Relaxed crystal structures

LiFeSi2O6 (C2/c), relaxed in r2SCAN+U:
{"group": "C2/c", "cell": {"a": 9.669, "b": 8.713, "c": 5.301, "beta": 110.24}, "sites": [["Li", "4e", 0, 0.2509, 0.25], ["Fe", "4e", 0, 0.8974, 0.25], ["Si", "8f", 0.2976, 0.0894, 0.2664], ["O", "8f", 0.117, 0.0854, 0.1498], ["O", "8f", 0.3685, 0.2574, 0.3345], ["O", "8f", 0.356, 1.0048, 0.0489]]}

LiFe(SO4)F2 (P-1), relaxed in r2SCAN+U:
{"group": "P-1", "cell": {"a": 6.567, "b": 5.23, "c": 7.161, "alpha": 105.81, "beta": 97.36, "gamma": 74.73}, "sites": [["Li", "2i", 0.4614, 0.2603, 1.0121], ["Fe", "1a", 0, 0, 0], ["Fe", "1b", 0, 0, 0.5], ["S", "2i", 0.2352, 0.5031, 0.689], ["O", "2i", 0.0631, 0.6193, 0.8273], ["O", "2i", 0.237, 0.7022, 0.5767], ["O", "2i", 0.197, 0.2489, 0.5538], ["O", "2i", 0.439, 0.4424, 0.7983], ["F", "2i", 0.0816, 0.8687, 0.2345], ["F", "2i", 0.2886, 0.025, -0.0066]]}

Fe(SO4)F2 (P4/n), relaxed in r2SCAN+U:
{"group": "P4/n", "origin": 2, "cell": {"a": 6.21, "c": 6.218}, "sites": [["Fe", "2c", 0.25, 0.25, 0.135], ["S", "2a", 0.25, 0.75, 0], ["O", "8g", 0.3018, 0.5672, 0.143], ["F", "2c", 0.25, 0.25, 0.4112], ["F", "2c", 0.25, 0.25, 0.8566]]}

LiFe(AsO4)F (P-1), relaxed in r2SCAN+U:
{"group": "P-1", "cell": {"a": 5.27, "b": 5.48, "c": 7.36, "alpha": 106.58, "beta": 106.3, "gamma": 102.68}, "sites": [["Li", "2i", 0.3055, 0.6735, 0.307], ["Fe", "1a", 0, 0, 0], ["Fe", "1b", 0, 0, 0.5], ["As", "2i", 0.3118, 0.6612, 0.7547], ["O", "2i", 0.0449, 0.6531, 0.84], ["O", "2i", 0.2772, 0.8196, 0.5861], ["O", "2i", 0.3108, 0.3478, 0.6312], ["O", "2i", 0.379, 0.2021, 0.0509], ["F", "2i", 0.1112, 0.9246, 0.2564]]}

Li2Fe2(SO4)2F3 (P1), relaxed in r2SCAN+U:
{"group": "P1", "cell": {"a": 6.621, "b": 6.238, "c": 5.061, "alpha": 105.22, "beta": 101.16, "gamma": 107.72}, "sites": [["Li", "1a", 0.353, 0.735, 0.323], ["Li", "1a", 0.5705, 0.301, 0.6682], ["Fe", "1a", 0.7252, 0.0738, 0.1369], ["Fe", "1a", 0.196, 0.9518, 0.8613], ["S", "1a", 0.1563, 0.4015, 0.6592], ["S", "1a", 0.783, 0.629, 0.3235], ["O", "1a", 0.2364, 0.4616, 0.4317], ["O", "1a", 0.9151, 0.2369, 0.5423], ["O", "1a", 0.2863, 0.2789, 0.7881], ["O", "1a", 0.1741, 0.6163, 0.8913], ["O", "1a", 0.7068, 0.5762, 0.5567], ["O", "1a", 0.0189, 0.7888, 0.4187], ["O", "1a", 0.6457, 0.7465, 0.1877], ["O", "1a", 0.7505, 0.4015, 0.0931], ["F", "1a", 0.9528, 0.032, -0.0119], ["F", "1a", 0.4556, 0.0632, 0.2674], ["F", "1a", 0.5019, 0.9621, 0.7587]]}

Li2Fe2(SO4)2F3 (P1), relaxed in r2SCAN+U:
{"group": "P1", "cell": {"a": 4.987, "b": 4.999, "c": 9.767, "alpha": 104.89, "beta": 89.79, "gamma": 119.83}, "sites": [["Li", "1a", 0.943, 0.887, 0.83], ["Li", "1a", 0.4451, 0.8931, 0.3248], ["Fe", "1a", 0.5979, 0.1983, 0.7932], ["Fe", "1a", 0.8415, 0.6868, 0.5215], ["S", "1a", 0.1195, 0.2421, 0.3499], ["S", "1a", 0.3229, 0.6498, 0.9721], ["O", "1a", 0.0112, 0.5845, 0.9138], ["O", "1a", 0.0628, 0.1322, 0.1968], ["O", "1a", 0.1456, 1.0093, 0.4122], ["O", "1a", 0.3302, 0.3449, 0.9147], ["O", "1a", 0.3722, 0.7518, 0.1246], ["O", "1a", 0.4184, 0.5619, 0.4055], ["O", "1a", 0.5696, 0.9024, 0.9137], ["O", "1a", 0.8581, 0.2827, 0.4097], ["F", "1a", 0.2167, 0.8489, 0.6821], ["F", "1a", 0.629, 0.471, 0.6838], ["F", "1a", 0.8395, 0.0546, 0.681]]}

Fe2(SO4)2F3 (P-1), relaxed in r2SCAN+U:
{"group": "P-1", "cell": {"a": 8.588, "b": 6.763, "c": 4.84, "alpha": 86.38, "beta": 111.71, "gamma": 60.55}, "sites": [["Fe", "2i", 0.045, 0.1458, 0.8254], ["S", "2i", 0.2461, 0.2733, 0.4772], ["O", "2i", 0.1153, 0.264, 0.187], ["O", "2i", 0.2602, 0.1384, 0.7477], ["O", "2i", 0.1607, 0.5247, 0.4764], ["O", "2i", 0.4498, 0.1832, 0.5106], ["F", "2i", 0.177, 0.8359, 0.1151], ["F", "1b", 0, 0, 0.5]]}

Li2Fe2(SO4)2F3 (P1), relaxed in r2SCAN+U:
{"group": "P1", "cell": {"a": 6.306, "b": 6.822, "c": 4.997, "alpha": 89.63, "beta": 95.01, "gamma": 81.78}, "sites": [["Li", "1a", 0.25, 0.766, 0.677], ["Li", "1a", 0.7393, 0.2988, 0.2219], ["Fe", "1a", 0.0485, 0.1955, 0.7804], ["Fe", "1a", 0.9672, 0.8337, 0.1565], ["S", "1a", 0.2422, 0.4034, 0.302], ["S", "1a", 0.7532, 0.6287, 0.628], ["O", "1a", 0.051, 0.3435, 0.1453], ["O", "1a", 0.2607, 0.3241, 0.5794], ["O", "1a", 0.2007, 0.6269, 0.3219], ["O", "1a", 0.4355, 0.3461, 0.17], ["O", "1a", 0.9378, 0.6878, 0.8043], ["O", "1a", 0.7521, 0.7192, 0.354], ["O", "1a", 0.7942, 0.4097, 0.6], ["O", "1a", 0.5532, 0.6927, 0.741], ["F", "1a", 0.1961, 0.9387, 0.9732], ["F", "1a", 0.8012, 0.0722, 0.9983], ["F", "1a", 0.0407, -0.0147, 0.4701]]}
